Relaxed structures from a DFT study of these cases:
- an O vacancy with added N near the interface of amorphous Al2O3 on amorphous InGaZnO4
- an O vacancy near the interface of amorphous Al2O3 on amorphous InGaZnO4

They can include metastable forms and reference structures, such as a clean host or a free molecule. Learned potentials proposed many of the starting structures, and made any amorphous part.

A periodic cell (Al52Ga20In20NO157Zn20, charge -1), relaxed in r2SCAN:
270
Lattice="11 0 0 0 11 0 0 0 25.6374" pbc="T T T"
O 7.579 9.474 0.243
O 0.285 9.897 0.217
Ga 8.285 3.727 0.273
In 2.57 3.943 0.479
Zn 6.858 0.235 0.592
Zn 3.604 0.524 0.689
O 5.723 7.167 0.652
O 8.967 5.312 1.03
Ga 5.693 5.283 1.083
In 10.949 6.119 1.137
In 3.593 7.513 1.078
O 1.393 7.691 1.112
In 9.418 9.079 1.092
O 5.86 3.227 1.164
O 3.837 5.386 1.307
O 3.08 2.208 1.613
O 9.051 2.652 1.581
Zn 10.961 2.864 1.615
O 3.365 9.75 1.554
O 0.406 0.947 1.707
Zn 1.494 9.627 1.806
O 5.629 0.322 2.139
O 0.899 4.446 2.18
O 9.694 7.487 2.539
Ga 5.823 2.083 2.553
O 8.872 10.482 2.63
O 6.422 5.557 2.872
Zn 8.462 5.756 2.888
Ga 10.449 0.288 3.117
O 4.391 7.715 3.094
Ga 2.905 2.012 3.41
In 4.412 9.903 3.408
Zn 8.843 2.831 3.497
O 0.485 9.698 3.494
O 1.161 6.701 3.706
O 7.162 1.956 3.821
O 4.646 2.678 3.883
Zn 5.049 4.692 4.023
Ga 1.357 4.841 3.959
Ga 10.821 7.937 3.953
O 2.986 0.327 4.082
O 9.281 4.54 4.22
Zn 2.975 7.117 4.307
In 6.134 7.374 4.288
O 10.081 1.503 4.414
O 1.692 2.965 4.358
O 6.21 9.458 4.361
In 7.668 10.94 4.43
O 3.24 5.17 4.554
Zn 1.714 10.151 4.993
O 7.989 6.957 5.082
O 3.109 8.837 5.156
Ga 5.761 2.362 5.51
Zn 0.103 2.723 5.624
O 6.222 4.174 5.554
O 0.812 4.809 5.847
O 10.756 8.082 5.751
O 8.947 10.171 5.893
In 8.292 5.017 5.957
O 6.705 0.918 6.094
O 5.156 6.801 6.108
In 2.779 3.961 6.298
O 4.145 2.258 6.536
Zn 0.37 6.468 6.682
In 8.784 8.225 6.703
O 1.036 10.678 6.744
In 4.048 8.301 6.956
Zn 2.781 0.852 7.089
O 1.496 2.455 7.131
O 9.736 2.481 7.144
In 9.968 0.347 7.265
Zn 5.663 5.354 7.393
O 9.499 6.258 7.376
O 4.267 10.394 7.378
O 1.907 7.561 7.559
O 7.487 4.47 7.82
O 7.044 8.798 7.844
Ga 0.967 9.143 7.794
In 6.441 10.849 7.847
O 3.97 4.474 7.949
O 10.232 8.955 8.427
Ga 4.375 2.705 8.486
O 6.044 1.92 8.631
In 8.067 2.596 8.6
O 8.382 0.368 8.657
In 0.268 3.028 8.732
Zn 8.635 5.559 9.021
O 3.29 1.19 9.109
O 4.274 8.328 9.087
O 10.899 0.981 9.31
O 5.934 6.074 9.296
O 2.006 9.722 9.31
Ga 3.906 10.228 9.267
Zn 2.34 7.628 9.556
O 9.564 3.894 9.651
In 6.358 8.117 9.693
Zn 1.594 0.481 10.042
O 1.643 3.816 10.047
O 5.638 10.487 9.993
Ga 10.041 8.023 10.063
O 8.384 7.115 10.207
O 4.545 3.398 10.346
O 0.551 7.026 10.328
Ga 4.746 5.259 10.41
Zn 5.998 1.54 10.61
In 9.338 0.355 10.677
O 7.892 1.966 10.698
O 3.23 6.408 10.759
Ga 2.903 2.929 11.162
O 9.823 9.385 11.328
In 1.362 5.423 11.482
O 2.119 1.357 11.649
In 9.296 3.215 11.73
O 3.411 9.346 11.809
Zn 7.537 6.351 11.973
Ga 4.249 7.529 11.998
O 5.946 8.465 11.951
O 5.415 5.944 12.057
Zn 5.09 10.363 12.227
O 5.118 1.295 12.29
O 2.858 4.22 12.443
O 10.786 4.506 12.418
O 7.945 4.586 12.426
N 10.054 1.287 12.513
Ga 0.879 1.251 13.014
Ga 9.853 8.816 13.103
O 8.305 7.729 13.226
Ga 2.304 9.116 13.299
O 0.587 8.101 13.422
Zn 4.27 4.926 13.465
O 3.261 7.377 13.529
Ga 5.853 2.09 13.739
Ga 6.711 8.469 13.787
O 7.687 2.256 13.937
O 1.42 10.705 13.869
O 6.277 10.229 14.015
O 5.777 3.892 14.081
Al 0.082 4.143 14.123
Al 7.69 4.097 14.101
O 0.926 2.598 14.262
O 1.259 5.421 14.361
O 9.505 9.892 14.537
In 9.255 1.042 14.652
O 9.443 3.992 14.84
Al 0.766 7.021 14.843
O 7.399 5.602 15.065
O 3.149 9.321 15.052
O 5.707 7.645 15.196
O 4.068 5.747 15.334
O 5.25 1.451 15.401
Al 3.704 7.599 15.352
O 10.2 7.214 15.616
Al 1.905 10.437 15.618
Al 6.17 10.95 15.635
O 2.978 3.412 15.798
Al 5.763 5.668 15.842
Al 2.357 5.104 15.936
O 2.045 7.048 16.03
Al 1.306 2.498 16.068
Al 8.624 6.459 16.055
Al 9.781 8.978 16.062
O 7.825 0.265 16.188
O 2.181 0.996 16.272
O 10.429 1.844 16.301
O 8.146 8.221 16.328
O 0.444 9.643 16.349
Al 4.498 2.777 16.409
O 0.56 4.176 16.429
Al 9.751 3.528 16.673
O 5.666 4.1 16.805
O 5.524 9.788 16.772
Al 6.456 8.214 16.927
O 8.002 2.787 17.2
O 8.861 5.119 17.216
O 4.08 7.721 17.294
O 6.593 6.391 17.371
Al 7.219 4.297 17.63
Al 7.886 1.125 17.732
O 2.695 10.165 17.677
O 2.524 5.21 17.756
Al 4.193 9.37 17.844
O 4.226 1.928 17.92
Al 2.58 1.04 18.138
O 1.455 2.496 18.089
Al 0.948 9.57 18.069
Al 2.699 6.903 18.154
Al 1.085 4.311 18.407
O 10.198 3.438 18.534
O 10.134 9.072 18.51
O 6.462 0.541 18.627
O 1.344 7.953 18.577
O 9.299 0.794 18.745
O 6.73 8.515 18.701
Al 10.851 1.786 18.777
O 0.052 5.73 18.806
O 0.818 0.164 18.868
Al 7.17 6.792 19.131
Al 9.413 5.021 19.196
Al 10.663 7.411 19.244
O 7.419 4.727 19.333
O 8.903 6.82 19.331
Al 5.084 1.517 19.448
O 4.536 9.375 19.62
Al 9.466 10.277 19.641
O 3.434 6.763 19.828
Al 6.367 9.979 19.78
O 3.298 0.879 19.883
O 1.829 4.238 20.225
O 5.925 6.399 20.34
O 5.952 2.807 20.423
O 0.415 1.874 20.523
O 7.979 10.172 20.501
Al 0.96 0.156 20.749
Al 4.8 7.761 20.684
Al 6.116 4.63 20.762
O 2.059 9.728 20.848
O 5.548 0.367 20.864
O 9.747 4.702 20.931
Al 2.912 5.474 20.906
Al 3.736 10.471 20.932
O 0.068 7.457 20.975
O 10.422 10.334 21.086
Al 1.314 3.036 21.416
O 6.166 8.788 21.44
O 4.33 4.584 21.566
Al 1.647 8.133 21.735
Al 6.568 1.673 21.787
Al 0.041 5.766 21.784
O 3.603 8.198 21.985
O 1.821 6.256 22.069
Al 7.571 9.602 22.119
O 8.243 2.329 22.215
O 7.166 4.854 22.277
Al 8.841 4.177 22.363
O 2.68 2.446 22.465
O 1.002 0.393 22.566
O 0.461 3.988 22.606
O 3.849 10.911 22.735
Al 4.113 3.402 22.877
Al 10.59 10.198 22.876
O 6.973 0.098 22.987
O 9.032 9.059 22.989
O 5.598 2.451 23.082
O 9.791 5.927 23.089
Al 2.468 0.853 23.306
O 0.735 8.79 23.259
O 5.013 6.402 23.613
Al 4.141 7.875 23.612
Al 6.574 5.747 23.696
Al 5.333 10.797 23.695
Al 8.688 1.697 23.834
Al 9.279 7.447 23.762
O 9.978 0.507 24.172
O 9.306 3.521 24.159
O 7.577 7.149 24.186
O 5.365 9.1 24.237
Al 0.093 3.926 24.294
O 4.042 3.495 24.653
O 2.83 8.027 24.749
O 2.171 0.545 24.976
Al 5.702 2.667 24.975
Al 1.045 8.366 24.999
O 5.172 0.829 25.132
O 7.485 1.944 25.139
O 6.685 4.583 25.068
O 0.994 5.131 25.194
O 10.248 7.658 25.241
Al 6.569 8.21 25.2
O 0.559 2.565 25.315
Al 0.451 0.731 25.48

A periodic cell (Al52Ga20In20NO157Zn20, net moment 1 μB), relaxed in r2SCAN:
270
Lattice="11 0 0 0 11 0 0 0 25.6374" pbc="T T T"
O 7.572 9.476 0.218
Ga 8.297 3.754 0.307
O 0.277 9.918 0.251
In 2.571 3.942 0.492
Zn 6.934 0.247 0.656
Zn 3.542 0.532 0.665
O 5.71 7.194 0.671
In 9.409 9.081 1.045
Ga 5.694 5.303 1.066
O 8.969 5.327 1.099
In 3.575 7.507 1.074
O 1.387 7.717 1.134
O 5.848 3.222 1.169
In 10.949 6.14 1.162
O 3.839 5.381 1.312
O 3.088 2.192 1.639
O 9.08 2.66 1.603
Zn 10.985 2.894 1.638
O 3.344 9.811 1.594
O 0.414 0.973 1.743
Zn 1.468 9.633 1.846
O 0.93 4.47 2.187
O 5.835 0.273 2.345
O 9.656 7.539 2.535
O 8.809 10.589 2.462
Ga 5.801 2.105 2.561
O 6.392 5.545 2.858
Zn 8.451 5.81 2.957
Ga 10.382 0.289 3.085
O 4.285 7.691 3.089
Ga 2.847 2.005 3.433
Zn 8.856 2.867 3.503
O 0.416 9.721 3.513
In 4.274 9.867 3.487
O 1.063 6.708 3.724
O 7.161 2.079 3.821
O 4.6 2.664 3.886
Zn 4.987 4.676 3.959
Ga 1.341 4.864 3.98
Ga 10.743 7.972 3.976
In 7.383 10.901 4.111
O 2.91 0.345 4.169
O 9.366 4.536 4.255
Zn 2.881 7.109 4.294
In 6.028 7.306 4.275
O 1.644 2.995 4.361
O 10.113 1.455 4.484
O 6.03 9.373 4.456
O 3.212 5.173 4.571
O 7.931 6.877 4.968
Zn 1.614 10.169 5.064
O 2.975 8.821 5.153
O 8.775 10.029 5.449
Ga 5.749 2.405 5.483
O 6.181 4.221 5.512
Zn 0.148 2.926 5.658
O 10.656 8.096 5.78
O 6.622 0.875 5.942
O 0.862 4.885 5.919
In 8.279 4.981 5.949
O 5.07 6.813 6.117
In 2.815 4.018 6.381
In 9.784 0.506 6.456
O 4.189 2.308 6.589
In 8.663 8.207 6.564
Zn 0.285 6.513 6.757
O 0.818 10.707 6.755
O 9.771 2.585 7.039
In 3.892 8.269 6.959
Zn 2.794 0.899 7.113
O 1.534 2.478 7.167
Zn 5.657 5.369 7.346
O 4.169 10.367 7.34
O 9.38 6.285 7.383
O 1.749 7.661 7.631
In 6.367 10.785 7.658
O 7.435 4.388 7.771
O 7.068 8.78 7.796
Ga 0.822 9.268 7.943
O 4.019 4.486 8.029
O 8.457 0.386 8.118
In 8.117 2.525 8.478
Ga 4.459 2.688 8.545
O 6.12 1.842 8.658
O 10.141 9.015 8.704
In 0.264 3.003 8.775
Zn 8.471 5.532 9.024
O 3.375 1.147 9.117
O 4.235 8.289 9.06
O 5.987 6.085 9.237
Ga 3.914 10.177 9.273
O 1.981 9.747 9.377
O 10.976 1.106 9.607
O 9.449 3.823 9.607
Zn 2.275 7.574 9.595
In 6.37 8.116 9.674
O 5.762 10.343 9.808
In 9.396 10.844 9.925
O 1.697 3.867 9.991
Zn 1.696 0.523 10.122
Ga 4.738 5.273 10.306
O 8.327 7.023 10.305
Ga 9.99 7.866 10.259
O 4.596 3.408 10.359
O 0.503 6.889 10.376
Zn 6.193 1.222 10.548
O 8.159 1.465 10.596
O 3.238 6.379 10.746
Ga 2.948 3.019 11.147
O 9.659 9.343 11.358
In 9.149 2.969 11.618
In 1.22 5.282 11.562
O 2.336 1.394 11.682
O 3.534 9.355 11.76
O 5.433 5.862 12.004
Ga 4.312 7.465 11.953
O 6.047 8.392 11.979
Zn 7.494 6.278 12.103
O 5.307 1.108 12.206
O 10.963 3.518 12.275
Zn 5.216 10.217 12.343
O 8.032 4.481 12.406
O 2.827 4.213 12.517
N 10.383 0.651 12.921
Ga 1.132 1.372 13.035
Ga 10.374 9.721 13.06
O 0.717 8.425 13.32
Ga 2.494 9.173 13.312
Zn 4.363 4.832 13.439
O 0.495 5.651 13.511
O 3.364 7.404 13.491
Ga 5.943 1.897 13.694
O 8.172 7.267 13.688
O 7.815 2.098 13.767
Ga 6.76 8.352 13.913
O 1.665 10.796 13.916
O 5.81 3.682 13.951
Al 0.048 4.023 14.061
Al 7.666 3.958 14.066
O 6.297 10.111 14.119
O 1.022 2.564 14.349
Al 0.664 7.058 14.493
O 9.439 9.882 14.633
O 9.41 3.863 14.791
In 9.306 1.046 14.883
O 3.198 9.262 15.124
O 7.288 5.349 15.166
O 4.081 5.667 15.314
Al 3.665 7.508 15.326
O 5.684 7.568 15.324
O 5.297 1.387 15.395
O 10.262 7.246 15.504
Al 8.63 6.505 15.582
O 1.964 6.795 15.618
Al 2 10.434 15.691
Al 6.189 10.885 15.717
O 3.049 3.412 15.858
Al 5.715 5.693 15.948
O 0.643 4.315 16.01
Al 1.393 2.556 16.101
Al 2.413 5.078 16.053
Al 9.833 8.902 16.056
O 7.813 0.324 16.27
O 2.204 1.018 16.327
O 8.173 8.168 16.315
O 0.479 9.656 16.341
Al 4.572 2.743 16.417
O 10.519 1.944 16.475
Al 9.791 3.681 16.633
O 5.666 4.084 16.848
O 5.546 9.717 16.846
Al 6.539 8.175 16.978
O 8.927 5.268 17.078
O 8.062 2.879 17.187
O 3.885 7.659 17.296
Al 7.293 4.444 17.525
O 6.518 6.372 17.47
O 2.714 10.171 17.68
Al 7.87 1.237 17.784
O 2.456 5.252 17.827
Al 4.167 9.296 17.844
O 4.257 1.91 17.932
O 1.514 2.623 18.062
Al 0.952 9.606 18.066
Al 2.6 1.072 18.154
Al 2.685 6.893 18.36
O 10.299 3.578 18.468
O 10.152 9.13 18.537
Al 10.856 1.842 18.62
O 1.341 7.983 18.584
O 6.472 0.577 18.652
Al 1.131 4.341 18.661
O 6.777 8.512 18.744
O 0.849 0.237 18.808
O 9.298 0.876 18.759
O 0.115 5.786 18.947
Al 9.437 5.087 19.208
Al 7.203 6.784 19.168
O 7.489 4.758 19.297
Al 10.661 7.477 19.295
O 8.932 6.862 19.391
Al 5.095 1.533 19.471
O 4.542 9.352 19.627
Al 9.454 10.349 19.64
Al 6.373 9.991 19.779
O 3.291 0.906 19.908
O 3.452 6.746 19.949
O 1.884 4.252 20.347
O 0.427 1.946 20.431
O 5.952 6.396 20.381
O 5.982 2.813 20.457
O 7.976 10.226 20.516
Al 0.969 0.228 20.697
Al 4.843 7.774 20.741
Al 6.167 4.628 20.767
O 5.539 0.365 20.876
O 9.766 4.71 20.94
O 2.053 9.773 20.851
Al 3.743 10.484 20.945
O 0.086 7.516 21.025
Al 2.949 5.484 21.068
O 10.435 10.395 21.065
Al 1.292 3.008 21.474
O 6.191 8.797 21.465
O 4.377 4.586 21.644
Al 6.591 1.664 21.813
Al 0.042 5.801 21.795
Al 1.653 8.19 21.772
O 3.608 8.248 22.009
Al 7.585 9.629 22.13
O 1.811 6.294 22.151
O 8.262 2.342 22.25
O 7.189 4.852 22.298
Al 8.874 4.194 22.384
O 0.987 0.5 22.519
O 2.688 2.468 22.502
O 0.431 3.98 22.638
O 3.854 10.934 22.763
Al 4.142 3.377 22.914
Al 10.604 10.259 22.853
O 6.976 0.11 23.008
O 9.057 9.09 22.983
O 5.606 2.401 23.128
O 9.784 5.945 23.091
Al 2.459 0.864 23.299
O 0.768 8.887 23.281
O 5.026 6.447 23.631
Al 4.14 7.914 23.634
Al 6.581 5.761 23.7
Al 5.339 10.831 23.736
Al 9.278 7.472 23.752
Al 8.701 1.726 23.869
O 9.997 0.536 24.19
O 9.311 3.544 24.209
O 7.58 7.169 24.189
Al 0.098 3.942 24.329
O 5.351 9.128 24.257
O 4.058 3.48 24.686
O 2.824 8.051 24.769
O 2.138 0.536 24.961
Al 5.71 2.645 25.016
Al 1.041 8.406 25.011
O 6.696 4.613 25.096
O 5.191 0.811 25.229
O 7.499 1.952 25.179
O 0.996 5.152 25.218
O 10.267 7.669 25.223
Al 6.553 8.219 25.196
O 0.585 2.584 25.348
Al 0.437 0.748 25.504

A periodic cell (Al52Ga20In20NO157Zn20, net moment 1 μB), relaxed in r2SCAN:
270
Lattice="11 0 0 0 11 0 0 0 25.6374" pbc="T T T"
O 7.597 9.484 0.241
Ga 8.299 3.739 0.324
O 0.291 9.921 0.255
In 2.581 3.95 0.501
Zn 6.923 0.244 0.672
Zn 3.571 0.536 0.686
O 5.721 7.184 0.652
Ga 5.707 5.301 1.084
O 8.984 5.319 1.078
In 3.595 7.517 1.087
O 1.406 7.718 1.129
In 9.431 9.096 1.088
O 5.878 3.225 1.184
In 10.963 6.142 1.157
O 3.852 5.388 1.319
O 3.097 2.203 1.633
O 9.075 2.654 1.627
O 3.367 9.797 1.585
Zn 10.979 2.888 1.656
O 0.409 0.969 1.765
Zn 1.493 9.641 1.848
O 0.933 4.466 2.173
O 5.801 0.285 2.314
O 9.673 7.518 2.536
Ga 5.825 2.1 2.578
O 8.836 10.559 2.556
O 6.418 5.557 2.868
Zn 8.465 5.787 2.939
Ga 10.41 0.298 3.147
O 4.347 7.706 3.092
Ga 2.871 2.017 3.431
Zn 8.87 2.836 3.541
O 0.438 9.71 3.502
In 4.335 9.889 3.469
O 1.111 6.713 3.691
O 7.171 2.045 3.845
O 4.62 2.675 3.888
Zn 5.015 4.691 3.981
Ga 1.357 4.866 3.959
Ga 10.777 7.953 3.965
O 2.939 0.346 4.134
O 9.341 4.538 4.249
O 1.652 2.993 4.348
Zn 2.927 7.117 4.289
In 6.081 7.34 4.302
In 7.474 10.925 4.251
O 10.104 1.447 4.546
O 6.089 9.41 4.455
O 3.225 5.178 4.555
O 7.961 6.919 5.034
Zn 1.647 10.165 5.023
O 3.021 8.833 5.137
Ga 5.731 2.403 5.513
O 6.185 4.214 5.533
Zn 0.112 2.9 5.636
O 8.817 10.106 5.66
O 10.699 8.101 5.757
O 0.837 4.88 5.866
O 6.65 0.921 6.027
In 8.28 4.998 5.957
O 5.076 6.811 6.11
In 2.781 4.027 6.347
O 4.126 2.313 6.557
Zn 0.315 6.51 6.724
In 8.731 8.236 6.667
O 0.908 10.727 6.732
In 9.836 0.511 6.76
In 3.934 8.292 6.95
Zn 2.735 0.899 7.075
O 9.711 2.624 7.067
O 1.484 2.519 7.156
O 4.189 10.388 7.333
Zn 5.637 5.377 7.36
O 9.432 6.256 7.373
O 1.805 7.63 7.589
O 7.415 4.447 7.794
O 7.015 8.8 7.803
In 6.4 10.829 7.752
Ga 0.852 9.233 7.851
O 3.968 4.503 8.016
O 8.435 0.414 8.391
In 8.039 2.573 8.512
Ga 4.358 2.706 8.516
O 10.142 8.908 8.458
O 6.024 1.895 8.629
In 0.229 3.068 8.761
Zn 8.516 5.557 9.002
O 3.29 1.169 9.082
O 4.198 8.315 9.075
Ga 3.86 10.211 9.227
O 10.927 1.069 9.343
O 5.907 6.101 9.257
O 1.943 9.738 9.335
O 9.443 3.876 9.627
Zn 2.231 7.586 9.572
In 6.299 8.145 9.653
O 5.643 10.425 9.897
Zn 1.605 0.531 10.036
O 1.647 3.885 10.028
Ga 9.97 7.948 10.054
O 8.296 7.102 10.2
Ga 4.657 5.274 10.299
In 9.37 0.242 10.423
O 4.506 3.402 10.368
O 0.448 6.926 10.37
Zn 5.972 1.392 10.556
O 7.902 1.766 10.632
O 3.159 6.379 10.751
Ga 2.86 2.99 11.193
O 9.745 9.371 11.267
O 2.194 1.357 11.643
In 1.187 5.324 11.578
In 9.072 3.115 11.653
O 3.395 9.328 11.811
Zn 7.444 6.384 11.941
Ga 4.209 7.492 11.948
O 5.391 5.905 11.985
O 5.909 8.443 11.959
O 5.152 1.235 12.264
O 10.924 3.55 12.288
Zn 5.032 10.321 12.294
N 10.107 0.98 12.54
O 2.792 4.21 12.547
O 8.091 4.696 12.466
Ga 0.961 1.207 12.988
Ga 9.801 8.883 13.057
O 8.287 7.76 13.219
Ga 2.304 9.094 13.31
Zn 4.319 4.902 13.422
O 0.554 8.247 13.381
O 3.263 7.326 13.495
O 0.501 5.576 13.576
Ga 5.9 2.053 13.687
O 7.754 2.229 13.726
Ga 6.679 8.451 13.781
O 1.553 10.72 13.899
O 5.844 3.86 14.027
O 6.247 10.205 14.045
Al 0.058 3.947 14.082
Al 7.719 4.089 14.081
O 0.952 2.428 14.325
O 9.515 9.955 14.515
Al 0.633 6.942 14.598
In 9.296 1.105 14.718
O 9.415 3.774 14.844
O 7.462 5.587 15.069
O 3.114 9.21 15.103
O 5.739 7.611 15.228
Al 3.635 7.493 15.319
O 5.326 1.461 15.384
O 4.125 5.693 15.352
O 10.198 7.238 15.564
Al 1.953 10.422 15.649
O 1.958 6.746 15.695
Al 6.186 10.935 15.655
O 3.071 3.389 15.817
Al 5.822 5.702 15.842
O 0.669 4.251 16.005
Al 9.838 8.99 15.981
Al 1.405 2.497 16.069
Al 2.449 5.036 16.073
Al 8.646 6.501 16.061
O 7.839 0.319 16.186
O 2.252 0.984 16.309
O 8.203 8.272 16.343
Al 4.598 2.767 16.417
O 0.456 9.668 16.37
O 10.527 1.868 16.472
Al 9.803 3.56 16.667
O 5.741 4.114 16.795
O 5.533 9.755 16.788
Al 6.532 8.236 16.932
O 8.072 2.808 17.236
O 8.939 5.147 17.195
O 3.95 7.653 17.287
O 6.667 6.41 17.372
Al 7.286 4.325 17.629
O 2.725 10.151 17.695
Al 7.907 1.143 17.756
O 2.504 5.208 17.844
Al 4.189 9.302 17.841
O 4.293 1.939 17.931
O 1.54 2.587 18.048
Al 2.633 1.049 18.146
Al 0.974 9.581 18.089
Al 2.734 6.867 18.341
O 10.323 3.517 18.493
O 6.492 0.536 18.634
Al 10.887 1.789 18.631
O 1.376 7.941 18.556
O 10.208 9.101 18.612
Al 1.161 4.3 18.665
O 6.762 8.516 18.711
O 0.878 0.214 18.828
O 9.324 0.814 18.753
O 0.128 5.746 18.912
Al 9.464 5.049 19.222
Al 7.214 6.8 19.151
O 7.479 4.743 19.336
O 8.951 6.837 19.334
Al 10.704 7.443 19.292
Al 5.124 1.517 19.468
O 4.556 9.342 19.628
Al 9.481 10.313 19.674
Al 6.386 9.977 19.79
O 3.337 0.888 19.889
O 3.464 6.735 19.949
O 5.957 6.394 20.345
O 0.454 1.929 20.442
O 1.894 4.239 20.355
O 5.998 2.805 20.452
O 7.992 10.188 20.521
Al 0.979 0.212 20.721
Al 4.85 7.766 20.745
Al 6.164 4.628 20.789
O 5.57 0.355 20.873
O 2.064 9.761 20.852
Al 3.758 10.471 20.947
O 9.779 4.71 20.953
O 0.114 7.481 21.02
Al 2.96 5.476 21.071
O 10.443 10.399 21.103
Al 1.307 2.995 21.489
O 6.207 8.779 21.46
O 4.392 4.577 21.638
Al 6.606 1.661 21.819
Al 0.066 5.784 21.827
Al 1.669 8.18 21.785
O 3.621 8.251 22.011
Al 7.596 9.616 22.144
O 1.837 6.283 22.167
O 8.274 2.341 22.253
O 7.199 4.861 22.303
Al 8.879 4.193 22.398
O 1.014 0.49 22.537
O 2.708 2.463 22.509
O 0.447 3.977 22.647
O 3.873 10.932 22.76
Al 4.157 3.378 22.924
Al 10.617 10.257 22.885
O 6.99 0.104 23.007
O 9.067 9.082 22.998
O 5.623 2.407 23.127
O 9.797 5.944 23.104
Al 2.482 0.861 23.318
O 0.778 8.874 23.286
O 5.037 6.441 23.594
Al 4.161 7.913 23.639
Al 6.591 5.762 23.714
Al 5.355 10.831 23.74
Al 9.292 7.469 23.775
Al 8.716 1.726 23.876
O 10.011 0.535 24.197
O 9.321 3.54 24.208
O 7.592 7.168 24.2
Al 0.106 3.936 24.342
O 5.38 9.126 24.256
O 4.073 3.486 24.691
O 2.845 8.054 24.768
O 2.157 0.54 24.978
Al 5.726 2.655 25.024
Al 1.06 8.404 25.022
O 6.7 4.604 25.095
O 5.201 0.82 25.218
O 7.512 1.95 25.182
O 1.011 5.153 25.211
O 10.278 7.676 25.24
Al 6.58 8.228 25.212
O 0.585 2.58 25.361
Al 0.454 0.75 25.526
